Relaxed structures: amorphous SiO2/HfO2 with an oxide layer of 50% Pa and 50% Ta

Each slab has the added oxide between SiO2 below and HfO2 above. Learned potentials melted, quenched and relaxed it. DFT then relaxed only its middle, for up to 12 steps.

A slab (Hf24O116Pa4Si24Ta4), relaxed in r2SCAN:
172
Lattice="10.5 0 0 0 10.5 0 0 0 30" pbc="T T F"
O 3.003 5.303 5.364
O 2.218 7.992 5.398
O 0.328 6.162 5.598
O 0.389 10.054 5.635
O 3.007 0.001 5.927
O 3.948 2.685 5.918
Si 1.937 6.441 5.902
O 8.006 0.011 6.056
O 5.602 4.932 6.144
O 9.13 8.247 6.124
Si 4.059 4.326 6.21
Si 1.809 9.397 6.16
O 8.254 5.712 6.362
Si 9.46 9.825 6.418
Si 9.542 6.713 6.476
Si 3.913 1.186 6.637
O 5.473 0.71 6.793
Si 6.841 5.403 7.142
Si 6.946 0.243 7.299
O 2.064 6.485 7.528
O 3.537 4.511 7.691
O 1.465 8.93 7.723
O 9.767 10.467 7.909
O 6.519 6.773 7.965
O 10.076 6.903 8.002
O 3.166 1.264 8.082
O 7.048 4.171 8.197
O 6.835 9.361 8.169
O 7.665 1.368 8.25
Si 1.074 7.456 8.363
Si 9.141 1.09 8.925
Si 6.793 7.977 9.024
O 10.055 2.446 9.16
Si 3.403 4.268 9.235
O 2.059 3.423 9.457
Si 3.639 0.787 9.579
O 5.22 1.057 9.687
O 4.824 3.663 9.709
Si 6.441 3.905 9.7
O 3.465 9.68 9.733
O 3.259 5.693 9.977
O 1.042 7.307 9.969
O 8.076 7.741 9.987
Si 0.594 3.206 10.134
O 5.514 8.044 10.053
O 9.425 0.323 10.33
O 0.11 4.747 10.373
O 7.096 2.645 10.457
O 6.705 5.169 10.692
Si 4.379 8.909 10.843
O 3.001 1.489 10.874
Si 6.15 1.397 10.973
Si 0.521 6.158 11.006
O 7.065 0.072 11.06
O 0.773 2.367 11.51
Si 3.297 6.256 11.463
Si 8.55 0.015 11.632
Si 8.393 7.604 11.568
O 3.327 7.868 11.568
O 9.71 6.671 11.809
O 4.869 9.812 12.038
O 1.772 6.051 12.093
Si 2.274 2.157 12.18
Si 6.242 5.595 12.185
O 4.643 5.819 12.214
O 8.795 9.023 12.211
O 5.521 1.794 12.383
O 7.22 6.894 12.466
O 8.716 1.114 12.779
O 2.638 3.624 12.777
O 9.246 4.09 13.069
O 2.715 1.215 13.446
O 6.504 4.58 13.4
Hf 4.621 0.496 13.666
Ta 9.057 2.479 14.047
O 0.388 2.142 14.234
Pa 2.272 7.936 14.168
O 0.308 7.177 14.319
O 3.765 9.137 14.289
O 1.081 9.631 14.32
Pa 9.459 5.684 14.514
O 4.593 2.95 14.65
Si 6.028 3.706 14.702
O 7.167 2.555 14.845
O 3.514 5.796 14.809
Pa 2.619 3.719 14.997
O 0.911 4.746 15.239
O 5.747 0.402 15.262
Hf 0.518 0.532 15.555
O 9.092 1.064 15.624
O 9.091 3.951 15.575
O 6.033 4.77 15.949
O 8.268 6.813 15.864
O 2.469 7.546 16.348
O 5.461 7.859 16.291
O 1.564 1.973 16.484
Hf 7.107 0.969 16.553
O 7.752 9.488 16.633
Hf 4.213 6.258 16.664
Ta 7.154 7.824 17.033
O 3.325 4.463 17.133
O 1.127 9.774 17.212
O 5.795 2.568 17.405
Pa 10.251 3.295 17.533
O 8.182 2.619 17.593
Ta 6.936 4.165 17.755
O 8.657 5.098 18.047
O 5.987 6.095 18.013
Ta 1.545 8.062 17.987
O 0.765 5.002 18.085
O 3.64 0.837 18.256
O 10.198 1.201 18.357
O 6.553 0.369 18.491
O 3.062 6.713 18.586
O 10.475 7.399 18.648
Hf 1.77 0.736 18.699
O 1.594 2.774 18.945
O 7.357 8.043 18.999
Hf 5.005 1.813 19.169
Hf 2.63 4.47 19.165
O 2.281 9.003 19.447
O 6.511 4.188 19.524
Hf 9.997 5.635 19.728
O 9.748 3.534 19.797
O 3.982 3.3 19.855
Hf 6.424 6.326 20.04
Hf 6.652 9.781 20.097
Hf 9.822 1.599 20.322
O 5.228 8.244 20.26
Hf 3.447 7.573 20.447
O 1.058 0.633 20.597
O 1.412 5.584 20.573
O 8.309 0.329 20.699
O 5.099 0.411 20.668
O 4.542 5.837 20.662
O 8.273 5.898 20.703
O 10.045 7.023 22.349
O 3.038 1.775 22.369
O 6.535 1.775 22.365
O 10.036 1.777 22.366
O 3.039 7.022 22.352
O 6.542 7.026 22.351
O 6.54 4.496 22.544
O 10.04 4.495 22.549
O 3.042 4.493 22.552
O 3.04 9.747 22.556
O 6.539 9.749 22.56
O 10.041 9.749 22.553
Hf 1.29 0.363 22.848
Hf 8.291 0.364 22.849
Hf 1.292 5.61 22.832
Hf 4.79 5.612 22.831
Hf 8.291 5.613 22.83
Hf 4.789 0.364 22.852
Hf 6.54 3.031 23.945
Hf 10.038 3.029 23.948
Hf 3.04 8.271 23.94
Hf 6.541 8.273 23.941
Hf 10.042 8.272 23.937
Hf 3.041 3.028 23.95
O 1.286 1.73 24.322
O 4.791 1.733 24.325
O 8.288 1.735 24.321
O 1.29 6.974 24.308
O 4.794 6.979 24.303
O 8.293 6.98 24.303
O 1.29 4.173 24.366
O 4.792 4.177 24.366
O 8.287 4.179 24.364
O 1.29 9.416 24.369
O 4.787 9.42 24.375
O 8.293 9.421 24.37

A slab (Hf24O116Pa4Si24Ta4), relaxed in r2SCAN:
172
Lattice="10.5 0 0 0 10.5 0 0 0 30" pbc="T T F"
O 2.867 2.865 5.44
O 5.545 3.432 5.406
O 0.218 3.483 5.402
O 0.972 0.906 5.538
O 7.656 1.917 5.475
O 0.403 8.743 5.595
O 8.999 10.304 5.595
O 10.279 6.094 5.712
O 8.203 4.44 5.811
Si 1.363 2.436 5.928
Si 7.058 3.302 6.023
O 2.228 7.192 6.125
Si 0.024 10.211 6.116
Si 9.795 4.607 6.162
Si 7.805 0.562 6.34
Si 4.264 2.882 6.286
Si 0.621 7.326 6.335
O 6.435 10.212 6.336
O 4.045 9.175 6.585
O 4.459 1.349 6.814
Si 3.308 7.849 7.133
Si 5.028 10.358 7.118
O 4.31 6.599 7.423
O 4.238 3.925 7.543
O 1.403 2.57 7.55
O 6.815 3.069 7.594
O 10.083 4.404 7.773
O 0.079 10.281 7.754
O 8.265 0.832 7.885
O 0.199 7.421 7.92
O 2.075 5.135 7.955
Si 3.682 5.298 8.177
Si 1.043 3.939 8.35
O 2.537 8.238 8.522
O 5.268 10.115 8.697
Si 9.358 0.05 8.806
Si 1.129 7.773 9.195
Si 6.751 3.104 9.318
O 8.514 9.422 9.557
O 4.044 5.511 9.747
O 10.11 1.029 9.831
O 5.358 2.375 9.901
O 0.993 3.576 9.871
O 6.771 4.611 9.948
O 1.318 6.339 9.95
O 8.046 2.495 10.171
Si 5.04 9.613 10.207
O 4.401 8.146 10.262
O 0.566 8.714 10.429
O 4.022 0.21 10.801
Si 4.411 6.659 10.857
Si 9.24 1.73 10.996
Si 4.375 1.764 11.104
O 6.406 9.54 11.083
Si 8.004 9.575 11.105
O 2.861 2.426 11.327
Si 1.388 3.125 11.346
Si 6.73 5.069 11.545
Si 1.637 6.077 11.478
O 5.86 6.453 11.51
O 8.514 0.485 11.765
O 8.782 8.345 11.825
O 10.454 2.463 11.88
O 3.135 6.572 11.904
Si 10.412 8.372 11.937
O 1.572 4.578 12.085
O 8.138 5.164 12.32
O 0.557 6.926 12.313
O 5.729 4.09 12.384
O 5.225 1.662 12.485
O 0.193 9.334 13.194
Si 5.991 2.807 13.35
O 7.586 2.734 13.648
O 0.021 5.315 14.261
Pa 8.652 4.504 14.4
O 2.415 3.5 14.565
Pa 2.105 5.816 14.552
O 4.143 6.076 14.582
O 1.704 7.82 14.627
O 5.297 2.831 14.809
O 6.931 5.481 14.925
O 1.026 0.607 14.958
Ta 0.383 9.296 15.126
O 5.647 8.662 15.549
O 9.015 9.779 15.645
Ta 1.784 2.196 15.683
O 0.019 3.047 15.78
Hf 5.551 6.69 15.834
O 10.137 7.643 16.109
O 3.502 1.2 16.23
O 6.079 0.559 16.633
O 9.113 5.208 16.576
O 1.878 9.363 16.592
Ta 5.27 2.42 16.651
O 1.622 5.669 16.707
Hf 7.28 9.467 16.671
O 7.388 7.338 16.849
O 3.906 7.28 16.991
Pa 3.874 9.574 16.95
O 6.989 3.099 17.113
O 4.251 3.899 17.161
O 1.867 2.856 17.504
Hf 0.253 4.182 17.453
Ta 9.191 7.038 17.524
Hf 2.416 6.728 18.311
O 5.491 9.215 18.265
O 8.527 8.879 18.404
O 9.789 2.796 18.62
O 0.413 7.537 18.636
O 4.614 1.951 18.725
Hf 7.895 3.795 18.718
O 9.34 5.483 18.867
Hf 3.232 3.551 19.033
O 1.409 4.971 19.111
O 6.651 5.248 19.11
O 3.038 8.712 19.052
O 3.827 5.574 19.164
O 1.075 0.26 19.598
O 7.266 2.593 20.075
O 1.869 2.696 20.25
Hf 4.977 9.012 20.265
Hf 0.084 2.017 20.362
O 6.612 7.677 20.404
Pa 1.13 8.989 20.357
Hf 8.081 9.046 20.369
O 6.61 10.409 20.395
Hf 5.569 1.737 20.488
Hf 0.071 5.715 20.484
Hf 5.37 5.733 20.464
O 4.539 3.717 20.818
O 1.635 7.093 20.772
O 9.43 0.116 20.948
O 9.451 7.465 20.943
O 4.113 0.219 20.979
O 9.714 3.874 20.991
O 4.21 7.317 21.039
O 0.215 2.027 22.598
O 5.464 2.026 22.596
O 0.217 5.528 22.599
O 5.467 5.528 22.599
O 0.216 9.027 22.598
O 5.466 9.027 22.599
O 2.937 2.025 22.793
O 8.188 2.025 22.792
O 2.937 5.523 22.793
O 8.188 5.524 22.794
O 2.938 9.022 22.794
O 8.187 9.024 22.794
Hf 4.051 0.274 23.081
Hf 9.301 0.274 23.081
Hf 4.051 3.773 23.081
Hf 9.303 3.773 23.082
Hf 4.052 7.274 23.083
Hf 9.302 7.275 23.082
Hf 1.466 2.023 24.182
Hf 6.715 2.022 24.182
Hf 1.466 5.522 24.184
Hf 6.716 5.522 24.183
Hf 1.466 9.021 24.183
Hf 6.716 9.022 24.182
O 0.17 0.276 24.555
O 2.611 0.272 24.604
O 5.419 0.278 24.555
O 7.861 0.272 24.604
O 0.169 3.776 24.556
O 2.612 3.772 24.607
O 5.42 3.776 24.554
O 7.862 3.772 24.606
O 0.169 7.278 24.558
O 2.61 7.27 24.606
O 5.419 7.277 24.557
O 7.86 7.272 24.606

A slab (Hf24O116Pa4Si24Ta4), relaxed in r2SCAN:
172
Lattice="10.5 0 0 0 10.5 0 0 0 30" pbc="T T F"
O 1.528 5.65 5.419
O 10.086 7.745 5.518
O 2.357 2.89 5.62
O 7.409 8.107 5.606
O 4.692 8.739 5.559
O 2.846 0.21 5.667
O 0.362 1.265 5.694
O 3.949 4.829 6.044
O 2.122 8.178 6.038
Si 0.961 7.053 6.1
O 8.904 10.155 6.088
Si 1.901 1.433 6.182
Si 2.369 4.428 6.173
Si 8.849 8.543 6.239
O 8.444 2.309 6.319
O 6.804 4.389 6.332
Si 3.306 9.261 6.266
Si 5.981 8.136 6.37
Si 9.491 1.085 6.539
Si 5.364 5.053 6.813
O 5.612 6.641 6.853
Si 8.04 3.655 7.143
O 9.398 4.539 7.395
O 1.598 4.3 7.629
O 0.579 6.617 7.617
O 6.166 9.104 7.678
O 1.927 1.31 7.815
O 8.875 8.168 7.813
O 3.611 9.394 7.865
O 9.86 1.13 8.127
Si 0.256 5.11 8.133
O 5.057 4.369 8.244
O 7.438 3.297 8.62
Si 4.966 9.235 8.756
Si 0.757 1.27 8.931
O 1.112 10.229 9.306
Si 5.973 3.67 9.39
Si 8.953 8.39 9.454
O 4.721 7.845 9.55
O 5.343 10.474 9.618
O 0.232 5.043 9.749
O 2.64 6.088 9.962
O 8.382 9.826 9.988
O 5.318 2.392 10.142
O 10.437 8.252 10.143
O 8.079 7.238 10.246
O 0.95 2.128 10.275
Si 3.539 7.323 10.5
O 5.819 4.78 10.571
Si 1.123 9.292 10.578
Si 1.393 5.478 10.805
Si 5.441 0.951 10.874
O 2.548 8.553 10.863
Si 8.311 0.156 11.402
O 9.31 1.426 11.351
O 6.878 0.847 11.597
Si 0.385 1.411 11.658
O 1.894 4.288 11.794
O 4.353 6.776 11.807
Si 7.642 7.268 11.824
O 0.908 10.368 11.802
O 0.871 6.593 11.859
O 4.445 0.333 11.986
Si 5.399 5.471 11.965
O 6.593 8.5 12.032
O 6.848 5.999 12.427
O 8.79 9.786 12.673
O 8.975 7.161 12.779
O 0.714 2.303 12.966
Si 1.185 3.84 13.189
O 4.707 4.644 13.158
Si 10.402 6.478 13.153
Pa 5.03 9.218 13.349
O 10.436 4.872 13.491
O 3.115 8.973 14.1
O 0.408 7.447 14.326
O 2.134 3.845 14.518
O 5.162 7.154 14.585
O 4.924 0.473 14.695
O 6.823 9.061 14.7
Pa 9.222 9.277 14.704
O 0.663 9.932 14.681
O 8.456 1.033 14.824
Pa 4.121 5.203 15.157
O 5.11 3.201 15.501
O 2.646 6.65 15.465
Ta 1.836 8.449 15.459
O 8.44 7.301 15.616
Ta 6.645 7.461 15.869
Ta 4.919 1.518 16.155
O 6.111 5.627 16.434
Ta 8.382 1.5 16.567
Pa 1.459 2.884 16.584
O 3.136 1.468 16.747
O 0.304 8.649 16.742
O 10.319 1.445 16.82
O 7.656 3.24 16.825
O 2.93 9.049 16.938
O 8.527 9.912 16.854
O 3.146 4.359 16.983
O 6.478 0.873 17.092
O 10.455 4.188 17.128
O 6.249 8.407 17.431
Hf 6.736 4.476 18.117
Hf 10.224 9.855 18.204
O 1.78 3.064 18.646
O 8.341 5.961 18.617
Hf 6.966 9.864 18.593
O 1.411 0.542 18.706
O 8.573 0.911 18.678
O 5.259 3.09 18.785
O 5.005 5.678 18.806
Hf 2.967 9.74 18.779
O 4.863 0.091 18.886
Hf 10.026 4.727 19.001
O 1.509 5.609 18.973
Hf 3.338 4.442 19.079
O 1.044 8.662 19.326
O 8.774 8.872 19.281
O 8.116 3.64 19.424
O 3.436 8.156 19.921
O 6.484 8.395 20.084
Hf 4.867 1.658 20.22
Hf 8.254 7.179 20.238
Hf 1.487 1.856 20.29
O 10.385 3.226 20.344
Hf 5.057 6.993 20.306
Hf 1.619 7.071 20.285
Hf 8.668 1.967 20.362
O 3.313 3.024 20.537
O 3.144 0.51 20.739
O 6.774 0.93 20.667
O 10.135 6.209 20.651
O 10.259 0.697 20.814
O 3.292 5.788 20.802
O 6.749 5.897 20.842
O 1.479 1.822 22.426
O 4.98 1.821 22.428
O 8.483 1.824 22.427
O 1.482 7.07 22.425
O 4.981 7.071 22.423
O 8.481 7.073 22.425
O 1.485 4.545 22.622
O 4.983 4.544 22.622
O 8.483 4.546 22.621
O 1.487 9.796 22.623
O 4.984 9.794 22.623
O 8.483 9.796 22.622
Hf 3.236 0.41 22.913
Hf 6.733 0.41 22.912
Hf 10.235 0.409 22.91
Hf 3.234 5.659 22.909
Hf 6.733 5.66 22.909
Hf 10.234 5.66 22.908
Hf 1.484 3.073 24.01
Hf 4.984 3.074 24.012
Hf 8.484 3.074 24.01
Hf 1.485 8.323 24.009
Hf 4.983 8.322 24.01
Hf 8.482 8.324 24.009
O 3.231 1.781 24.382
O 6.733 1.781 24.382
O 10.234 1.777 24.382
O 3.234 4.222 24.439
O 6.734 4.222 24.436
O 10.234 4.219 24.433
O 3.235 7.031 24.379
O 6.732 7.03 24.38
O 10.232 7.028 24.38
O 3.234 9.471 24.441
O 6.733 9.471 24.438
O 10.234 9.468 24.433

A slab (Hf24O116Pa4Si24Ta4), relaxed in r2SCAN:
172
Lattice="10.5 0 0 0 10.5 0 0 0 30" pbc="T T F"
O 2.196 9.582 5.226
O 3.457 1.497 5.365
O 4.907 9.695 5.384
O 2.229 6.995 5.511
O 3.56 4.339 5.608
O 10.252 8.343 5.741
Si 3.481 10.419 5.796
Si 1.383 8.343 5.945
O 7.583 8.795 5.996
Si 3.714 2.834 6.295
Si 2.72 5.62 6.275
O 10.402 2.577 6.506
Si 6.082 9.27 6.461
O 9.355 0.16 6.581
O 1.267 4.969 6.595
Si 9.071 9.065 6.652
O 5.261 2.635 6.815
O 6.335 0.138 7.276
Si 0.986 3.529 7.269
O 5.471 8.047 7.325
Si 9.438 1.567 7.362
O 2.467 2.821 7.392
O 3.37 10.364 7.436
O 7.912 2.169 7.515
O 3.667 6.087 7.521
Si 6.341 1.71 7.631
O 1.453 8.596 7.551
O 9.073 8.654 8.241
Si 4.519 7.212 8.333
Si 2.511 9.425 8.454
O 0.241 3.894 8.643
O 10.253 1.353 8.756
O 9.43 6.233 8.981
O 3.45 8.221 9.044
O 5.969 1.934 9.236
O 5.5 6.465 9.39
Si 9.159 7.723 9.501
O 1.814 10.318 9.558
Si 10.161 4.965 9.728
Si 0.651 0.83 9.974
O 7.735 7.827 10.261
O 10.462 8.149 10.36
O 9.098 4.137 10.624
Si 6.239 7.262 10.591
O 0.691 5.669 10.799
O 5.297 8.534 10.84
Si 6.163 1.863 10.852
O 1.322 2.037 10.892
O 7.745 2.022 11.227
O 10.301 0.267 11.283
O 5.552 0.491 11.402
Si 0.374 7.103 11.551
O 5.466 2.983 11.819
Si 8.658 3.196 11.85
O 6.455 6.467 11.981
Si 5.218 9.575 12.072
Si 0.481 1.461 12.193
O 9.517 7.084 12.426
O 1.611 7.623 12.445
O 9.907 2.544 12.682
O 3.739 9.491 12.739
O 7.94 4.071 13.008
O 6.37 9.144 13.127
O 1.348 0.864 13.421
Si 5.088 2.88 13.404
Pa 7.659 7.468 13.42
O 3.727 2 13.472
O 4.857 4.353 14.007
Pa 2.412 8.616 14.141
Si 2.539 1.475 14.399
O 6.156 2.084 14.422
Si 8.215 4.56 14.52
O 9.52 5.55 14.499
O 7.024 5.647 14.821
O 8.394 8.383 14.952
O 4.013 8.021 15.068
O 2.967 0.148 15.251
O 1.945 2.692 15.265
O 1.196 7.046 15.312
O 8.381 3.395 15.609
Si 10.365 6.248 15.697
Ta 5.209 5.155 15.755
O 8.034 0.519 16.124
Ta 7.026 2.033 16.161
O 3.381 5.293 16.17
O 10.419 9.235 16.356
O 0.491 4.972 16.546
O 5.803 3.7 16.6
O 6.313 9.147 16.705
Ta 0.963 3.051 16.893
O 9.354 6.81 16.87
Hf 8.486 9.138 16.93
O 0.291 1.355 16.969
O 5.759 6.531 16.992
Pa 4.468 9.737 16.994
O 2.531 8.508 17.16
O 5.629 1.218 17.37
Hf 2.551 6.544 17.423
Hf 0.952 10.043 17.753
O 2.927 0.374 17.999
O 7.648 2.446 18.176
O 2.222 3.178 18.161
O 10.032 3.468 18.324
Hf 9.635 5.41 18.382
O 9.291 10.232 18.548
O 1.039 6.252 18.718
O 7.669 5.324 18.847
O 3.918 6.12 18.863
Hf 6.109 6.986 18.859
O 7.71 8.24 18.89
O 4.759 8.635 18.946
O 4.503 3.172 19.129
Ta 6.096 2.038 19.273
Hf 9.328 1.725 19.4
O 0.965 8.809 19.393
O 0.876 1.155 19.497
Hf 2.911 1.79 19.591
O 4.789 0.742 19.883
O 7.33 0.769 20.039
O 9.662 5.803 20.427
Pa 4.075 4.791 20.621
Hf 0.894 6.997 20.593
Hf 8.086 9.468 20.573
O 6.004 5.927 20.672
Hf 7.854 4.725 20.82
Hf 4.261 9.46 20.76
O 9.056 3.126 20.857
O 6.295 3.24 20.924
Hf 0.836 10.112 20.919
O 2.712 0.346 21.052
O 9.528 0.44 21.087
O 2.371 5.751 21.112
O 2.83 3.077 21.179
O 6.184 8.732 21.208
O 2.561 8.322 21.268
O 9.804 8.353 21.266
O 0.887 4.354 22.894
O 4.386 4.353 22.896
O 7.888 4.355 22.895
O 0.887 9.602 22.877
O 4.383 9.601 22.876
O 7.886 9.602 22.878
O 0.888 1.831 23.085
O 4.391 1.828 23.085
O 7.89 1.83 23.086
O 0.887 7.076 23.077
O 4.388 7.076 23.079
O 7.888 7.076 23.078
Hf 2.64 2.945 23.381
Hf 6.139 2.945 23.382
Hf 9.639 2.946 23.381
Hf 2.638 8.193 23.361
Hf 6.138 8.193 23.361
Hf 9.638 8.192 23.361
Hf 0.889 0.356 24.464
Hf 4.389 0.354 24.464
Hf 7.89 0.356 24.465
Hf 0.888 5.612 24.474
Hf 4.388 5.613 24.475
Hf 7.887 5.612 24.475
O 2.636 4.32 24.85
O 6.138 4.321 24.849
O 9.636 4.32 24.85
O 2.639 9.568 24.829
O 6.137 9.567 24.828
O 9.641 9.565 24.829
O 2.639 1.506 24.901
O 6.141 1.505 24.903
O 9.639 1.505 24.903
O 2.637 6.762 24.894
O 6.138 6.763 24.896
O 9.637 6.762 24.896

A slab (Hf24O116Pa4Si24Ta4), relaxed in r2SCAN:
172
Lattice="10.5 0 0 0 10.5 0 0 0 30" pbc="T T F"
O 2.8 1.732 5.322
O 3.78 4.45 5.416
O 2.109 9.531 5.555
O 5.702 6.305 5.67
O 2.849 6.98 5.747
Si 3.501 2.99 6.105
Si 4.111 5.93 6.066
O 8.087 7.658 6.141
Si 2.239 0.499 6.253
Si 1.842 8.138 6.396
O 8.111 5.045 6.543
Si 7.133 6.383 6.543
O 0.204 7.961 6.453
O 4.866 2.257 6.595
O 0.777 1.049 6.68
O 9.102 10.183 6.658
Si 9.228 8.556 6.91
O 8.94 2.442 6.968
Si 9.775 1.052 7.267
O 2.535 3.349 7.369
O 3.264 0.193 7.534
Si 8.142 3.76 7.568
O 4.159 5.885 7.69
O 6.579 3.515 7.846
O 2.259 8.384 7.965
Si 5.511 2.351 8.069
O 6.653 6.576 8.085
O 4.837 8.443 8.099
Si 3.508 9.333 8.428
Si 5.133 6.892 8.533
O 8.918 8.432 8.501
O 6.283 1.079 8.715
O 9.939 0.973 8.887
Si 2.794 3.078 8.938
O 4.367 2.756 9.138
O 8.663 4.085 9.079
O 1.805 1.983 9.54
O 2.685 4.556 9.751
O 4.91 6.368 10.014
O 3.28 9.417 10.034
Si 0.339 1.612 10.104
Si 8.652 8.564 10.077
Si 6.854 0.783 10.215
O 7.689 9.884 10.301
Si 8.652 3.422 10.535
O 7.709 2.098 10.66
O 10.174 2.934 10.745
Si 3.61 5.576 10.663
O 10.13 8.758 10.681
O 8.091 7.245 10.869
O 5.595 0.692 11.229
O 2.843 6.954 11.171
O 0.469 0.605 11.336
Si 3.044 8.559 11.436
O 8.177 4.586 11.53
O 4.308 4.621 11.77
Si 0.239 9.612 11.886
Si 8.164 6.132 12.069
O 1.695 9.022 12.239
O 4.283 9.115 12.357
Ta 5.15 0.209 13.016
O 6.837 6.173 12.972
O 9.489 6.313 13.027
O 9.637 9.601 13.098
O 4.59 1.99 13.449
O 10.303 3.861 13.465
O 6.97 10.452 13.463
Pa 5.436 4.682 13.569
O 1.545 5.94 13.56
O 9.151 1.503 13.813
O 4.121 6.333 13.775
Si 8.551 0.005 13.93
Si 0.045 5.41 13.864
O 1.346 1.791 14.091
Si 10.386 2.455 14.27
Si 2.825 5.75 14.532
O 7.005 3.522 14.61
O 3.911 10.447 14.643
O 3.229 4.108 14.714
Hf 3.129 1.883 14.981
O 8.486 9.927 15.43
O 0.077 5.441 15.502
O 5.51 5.163 15.742
O 10.206 2.745 15.864
O 2.842 6.199 16.079
O 1.551 8.635 16.288
Ta 6.996 3.987 16.453
O 5.512 8.439 16.492
O 2.208 0.722 16.606
O 4.188 2.558 16.606
Pa 3.784 9.484 16.689
O 5.555 0.36 16.797
O 8.607 4.733 16.93
Pa 10.477 9.61 16.87
Ta 0.023 4.269 17.01
Hf 3.841 4.617 16.975
Hf 7.123 9.611 17.108
O 8.88 7.991 17.151
O 7.335 2.303 17.265
O 1.892 3.705 17.27
O 8.981 0.141 17.799
O 5.653 4.101 17.916
Hf 5.441 1.904 18.287
O 10.245 2.91 18.554
O 0.223 5.598 18.603
O 3.255 8.447 18.563
O 0.707 0.171 18.733
O 3.795 0.447 18.708
O 3.293 5.62 18.725
Pa 2.017 1.848 18.793
O 7.075 8.395 18.768
O 6.842 0.366 18.903
O 7.534 5.848 18.877
O 0.147 8.192 18.866
Ta 8.668 7.332 18.971
Hf 8.47 1.819 19.201
Hf 1.882 7.107 19.188
O 3.885 2.928 19.311
O 6.712 2.744 19.761
O 1.698 3.338 20.385
Hf 10.498 4.462 20.383
Hf 3.505 4.557 20.423
Hf 7.162 4.618 20.389
Hf 3.667 9.672 20.42
O 8.803 8.572 20.51
Hf 6.802 9.571 20.497
Hf 0.163 9.657 20.452
O 8.875 3.367 20.589
O 5.207 8.46 20.639
O 9.022 0.628 20.747
O 1.881 8.5 20.703
O 1.921 0.614 20.822
O 1.842 5.857 20.846
O 9.005 5.927 20.841
O 5.293 0.501 20.943
O 5.327 5.356 20.856
O 0.116 4.67 22.528
O 3.617 4.669 22.524
O 7.117 4.668 22.526
O 0.115 9.919 22.524
O 3.617 9.917 22.525
O 7.116 9.918 22.526
O 0.116 1.946 22.722
O 3.617 1.945 22.721
O 7.117 1.946 22.723
O 0.118 7.197 22.719
O 3.617 7.196 22.723
O 7.118 7.195 22.722
Hf 1.866 0.833 23.007
Hf 5.367 0.832 23.009
Hf 8.866 0.834 23.009
Hf 1.866 6.083 23.01
Hf 5.367 6.083 23.01
Hf 8.867 6.082 23.01
Hf 0.117 3.419 24.11
Hf 3.617 3.419 24.108
Hf 7.117 3.42 24.11
Hf 0.117 8.668 24.108
Hf 3.617 8.669 24.11
Hf 7.118 8.668 24.109
O 1.866 2.272 24.533
O 5.367 2.273 24.534
O 8.867 2.274 24.535
O 1.87 4.713 24.482
O 5.363 4.713 24.483
O 8.864 4.715 24.484
O 1.866 7.522 24.535
O 5.368 7.523 24.534
O 8.869 7.522 24.535
O 1.865 9.963 24.48
O 5.366 9.963 24.483
O 8.865 9.963 24.482
